Relaxed structures: P63/mmc MoS2(0001) on I4/mmm La2O2Te(103)

9 cells of MoS2(0001) on 2 of La2O2Te(103), with [4-510] along [010]; the film is strained by −1.1% and −4.8% in the plane and +2.1% along its normal. The learned potential PET-MAD placed the film on the substrate, for up to three pairs of terminations. DFT then relaxed up to 6 Å on each side of the interface, with the rest of the substrate held and the rest of the film rigid, and the same atoms of each slab alone.

The interface (28 La, 36 Mo, 28 O, 72 S and 14 Te atoms), relaxed in r2SCAN+rVV10:
178
Lattice="-8.226 0 0 -2.0565 -8.9872 0 0 0 57.6" pbc="T T F"
O -8.225 -4.941 6.953
O -4.112 -4.941 6.953
La -8.229 -7.216 7.624
La -4.116 -7.216 7.624
Te -8.233 -1.058 7.62
Te -4.12 -1.058 7.62
La -6.175 -4.082 7.654
La -2.062 -4.082 7.654
O -6.17 -6.317 8.368
O -2.057 -6.317 8.368
O -8.225 -7.657 9.882
O -4.112 -7.657 9.882
La -6.172 -0.989 10.488
La -2.059 -0.989 10.488
Te -8.226 -3.889 10.564
Te -4.113 -3.889 10.564
La -6.171 -6.815 10.719
La -2.058 -6.815 10.719
O -8.226 -0.086 11.345
O -4.113 -0.086 11.345
O -6.17 -1.481 12.824
O -2.057 -1.481 12.824
La -6.169 -3.762 13.499
La -2.057 -3.762 13.499
Te -8.226 -6.681 13.572
Te -4.113 -6.681 13.572
La -8.226 -0.612 13.645
La -4.113 -0.612 13.645
O -8.226 -2.893 14.319
O -4.113 -2.893 14.319
O -6.17 -4.305 15.815
O -2.057 -4.305 15.815
La -6.17 -6.586 16.49
La -2.057 -6.586 16.49
La -8.226 -3.435 16.635
La -4.113 -3.435 16.635
Te -6.17 -0.517 16.562
Te -2.057 -0.517 16.562
O -8.226 -5.716 17.31
O -4.113 -5.716 17.31
O -6.169 -7.128 18.806
O -2.057 -7.128 18.806
La -8.226 -0.422 19.48
La -4.113 -0.422 19.48
La -8.226 -6.259 19.626
La -4.113 -6.259 19.626
Te -6.17 -3.34 19.553
Te -2.057 -3.34 19.553
O -8.226 -8.54 20.301
O -4.113 -8.54 20.301
O -8.226 -0.972 21.784
O -4.114 -0.969 21.787
La -8.226 -3.237 22.46
La -4.116 -3.236 22.455
Te -6.177 -6.149 22.562
Te -2.056 -6.146 22.551
La -6.172 -0.079 22.635
La -2.056 -0.081 22.634
O -6.172 -2.386 23.279
O -2.058 -2.388 23.279
O -8.225 -3.735 24.82
O -4.117 -3.723 24.806
Te -6.163 -8.971 25.492
Te -2.062 -8.98 25.468
La -8.226 -6.003 25.511
La -4.115 -6.007 25.478
La -6.169 -2.859 25.572
La -2.059 -2.864 25.568
O -2.074 -5.16 26.11
O -6.166 -5.147 26.131
S -4.486 -8.654 28.765
S -9.742 -7.646 28.778
S -6.795 -6.661 28.789
S -3.809 -5.663 28.786
S -9.037 -4.658 28.798
S -6.101 -3.647 28.812
S -3.121 -2.661 28.773
S -8.368 -1.667 28.786
S -5.418 -0.669 28.787
Mo -2.735 -8.97 30.364
Mo -8.001 -7.98 30.38
Mo -5.031 -6.987 30.363
Mo -2.048 -5.977 30.372
Mo -7.308 -4.982 30.392
Mo -4.339 -3.979 30.37
Mo -1.363 -2.981 30.38
Mo -6.625 -1.976 30.401
Mo -3.654 -0.979 30.36
S -3.81 -5.662 31.949
S -4.49 -8.654 31.95
S -9.752 -7.654 31.962
S -6.772 -6.666 31.966
S -9.065 -4.658 31.97
S -6.082 -3.662 31.973
S -3.123 -2.658 31.951
S -8.385 -1.655 31.97
S -5.395 -0.66 31.97
S -2.737 -8.956 35.072
S -7.992 -7.958 35.072
S -5.022 -6.959 35.072
S -2.051 -5.96 35.072
S -7.307 -4.962 35.072
S -4.336 -3.963 35.072
S -1.366 -2.965 35.072
S -6.621 -1.966 35.072
S -3.651 -0.968 35.072
Mo -4.489 -8.634 36.657
Mo -9.745 -7.636 36.657
Mo -6.774 -6.637 36.657
Mo -3.804 -5.639 36.657
Mo -9.059 -4.64 36.657
Mo -6.089 -3.642 36.657
Mo -3.118 -2.643 36.657
Mo -8.374 -1.644 36.657
Mo -5.403 -0.646 36.657
S -2.737 -8.956 38.242
S -7.992 -7.957 38.242
S -5.022 -6.958 38.242
S -2.051 -5.96 38.242
S -7.307 -4.961 38.242
S -4.336 -3.963 38.242
S -1.366 -2.964 38.242
S -6.621 -1.966 38.242
S -3.651 -0.967 38.242
S -4.488 -8.628 41.399
S -9.744 -7.629 41.399
S -6.773 -6.631 41.399
S -3.803 -5.632 41.399
S -9.058 -4.634 41.399
S -6.088 -3.635 41.399
S -3.117 -2.636 41.399
S -8.373 -1.638 41.399
S -5.402 -0.639 41.399
Mo -2.735 -8.95 42.983
Mo -7.991 -7.951 42.983
Mo -5.02 -6.953 42.983
Mo -2.05 -5.954 42.983
Mo -7.305 -4.956 42.983
Mo -4.335 -3.957 42.983
Mo -1.364 -2.958 42.983
Mo -6.62 -1.96 42.983
Mo -3.649 -0.961 42.983
S -4.487 -8.628 44.568
S -9.743 -7.63 44.568
S -6.772 -6.631 44.568
S -3.802 -5.633 44.568
S -9.057 -4.634 44.568
S -6.087 -3.635 44.568
S -3.116 -2.637 44.568
S -8.372 -1.638 44.568
S -5.401 -0.64 44.568
S -2.756 -8.913 47.604
S -8.011 -7.915 47.604
S -5.04 -6.916 47.604
S -2.07 -5.918 47.604
S -7.325 -4.919 47.604
S -4.355 -3.92 47.604
S -1.385 -2.922 47.604
S -6.64 -1.923 47.604
S -3.67 -0.925 47.604
Mo -4.509 -8.595 49.189
Mo -9.764 -7.596 49.189
Mo -6.794 -6.597 49.189
Mo -3.823 -5.599 49.189
Mo -9.079 -4.6 49.189
Mo -6.108 -3.602 49.189
Mo -3.138 -2.603 49.189
Mo -8.393 -1.604 49.189
Mo -5.423 -0.606 49.189
S -2.755 -8.915 50.775
S -8.011 -7.917 50.775
S -5.04 -6.918 50.775
S -2.07 -5.92 50.775
S -7.325 -4.921 50.775
S -4.355 -3.922 50.775
S -1.384 -2.924 50.775
S -6.64 -1.925 50.775
S -3.669 -0.927 50.775

The strained slab of P63/mmc MoS2(0001) alone (36 Mo and 72 S atoms), relaxed in r2SCAN+rVV10:
108
Lattice="-8.226 0 0 -2.0565 -8.9872 0 0 0 35.84" pbc="T T F"
S -4.486 -8.643 6.929
S -9.742 -7.645 6.929
S -6.772 -6.646 6.929
S -3.801 -5.647 6.929
S -9.056 -4.649 6.929
S -6.086 -3.651 6.929
S -3.115 -2.652 6.929
S -8.371 -1.653 6.929
S -5.4 -0.654 6.929
Mo -2.734 -8.963 8.514
Mo -7.99 -7.965 8.514
Mo -5.019 -6.966 8.514
Mo -2.049 -5.967 8.514
Mo -7.304 -4.969 8.514
Mo -4.334 -3.97 8.514
Mo -1.364 -2.972 8.514
Mo -6.619 -1.973 8.514
Mo -3.648 -0.975 8.514
S -4.487 -8.643 10.101
S -9.742 -7.644 10.101
S -6.771 -6.645 10.101
S -3.801 -5.647 10.101
S -9.056 -4.649 10.101
S -6.086 -3.65 10.101
S -3.116 -2.651 10.101
S -8.37 -1.653 10.101
S -5.4 -0.654 10.101
S -2.749 -8.931 13.173
S -8.004 -7.932 13.173
S -5.034 -6.934 13.173
S -2.063 -5.935 13.173
S -7.319 -4.937 13.173
S -4.348 -3.938 13.173
S -1.378 -2.939 13.173
S -6.633 -1.941 13.173
S -3.663 -0.942 13.173
Mo -4.502 -8.609 14.758
Mo -9.757 -7.611 14.758
Mo -6.787 -6.612 14.758
Mo -3.816 -5.614 14.758
Mo -9.072 -4.615 14.758
Mo -6.101 -3.616 14.758
Mo -3.131 -2.618 14.758
Mo -8.386 -1.619 14.758
Mo -5.416 -0.621 14.758
S -2.749 -8.931 16.343
S -8.004 -7.932 16.343
S -5.034 -6.933 16.343
S -2.063 -5.935 16.343
S -7.319 -4.936 16.343
S -4.348 -3.938 16.343
S -1.378 -2.939 16.343
S -6.633 -1.94 16.343
S -3.663 -0.942 16.343
S -4.5 -8.603 19.5
S -9.756 -7.604 19.5
S -6.785 -6.606 19.5
S -3.815 -5.607 19.5
S -9.07 -4.608 19.5
S -6.1 -3.61 19.5
S -3.129 -2.611 19.5
S -8.385 -1.613 19.5
S -5.414 -0.614 19.5
Mo -2.748 -8.925 21.084
Mo -8.003 -7.926 21.084
Mo -5.033 -6.928 21.084
Mo -2.062 -5.929 21.084
Mo -7.318 -4.93 21.084
Mo -4.347 -3.932 21.084
Mo -1.377 -2.933 21.084
Mo -6.632 -1.935 21.084
Mo -3.662 -0.936 21.084
S -4.5 -8.603 22.669
S -9.755 -7.605 22.669
S -6.785 -6.606 22.669
S -3.814 -5.607 22.669
S -9.07 -4.609 22.669
S -6.099 -3.61 22.669
S -3.129 -2.612 22.669
S -8.384 -1.613 22.669
S -5.414 -0.615 22.669
S -2.768 -8.888 25.705
S -8.023 -7.889 25.705
S -5.053 -6.891 25.705
S -2.082 -5.892 25.705
S -7.338 -4.894 25.705
S -4.367 -3.895 25.705
S -1.397 -2.897 25.705
S -6.652 -1.898 25.705
S -3.682 -0.899 25.705
Mo -4.521 -8.569 27.29
Mo -9.777 -7.571 27.29
Mo -6.806 -6.572 27.29
Mo -3.835 -5.573 27.29
Mo -9.091 -4.575 27.29
Mo -6.12 -3.576 27.29
Mo -3.15 -2.578 27.29
Mo -8.405 -1.579 27.29
Mo -5.435 -0.581 27.29
S -2.767 -8.89 28.876
S -8.023 -7.892 28.876
S -5.052 -6.893 28.876
S -2.082 -5.894 28.876
S -7.337 -4.896 28.876
S -4.367 -3.897 28.876
S -1.396 -2.899 28.876
S -6.652 -1.9 28.876
S -3.681 -0.902 28.876
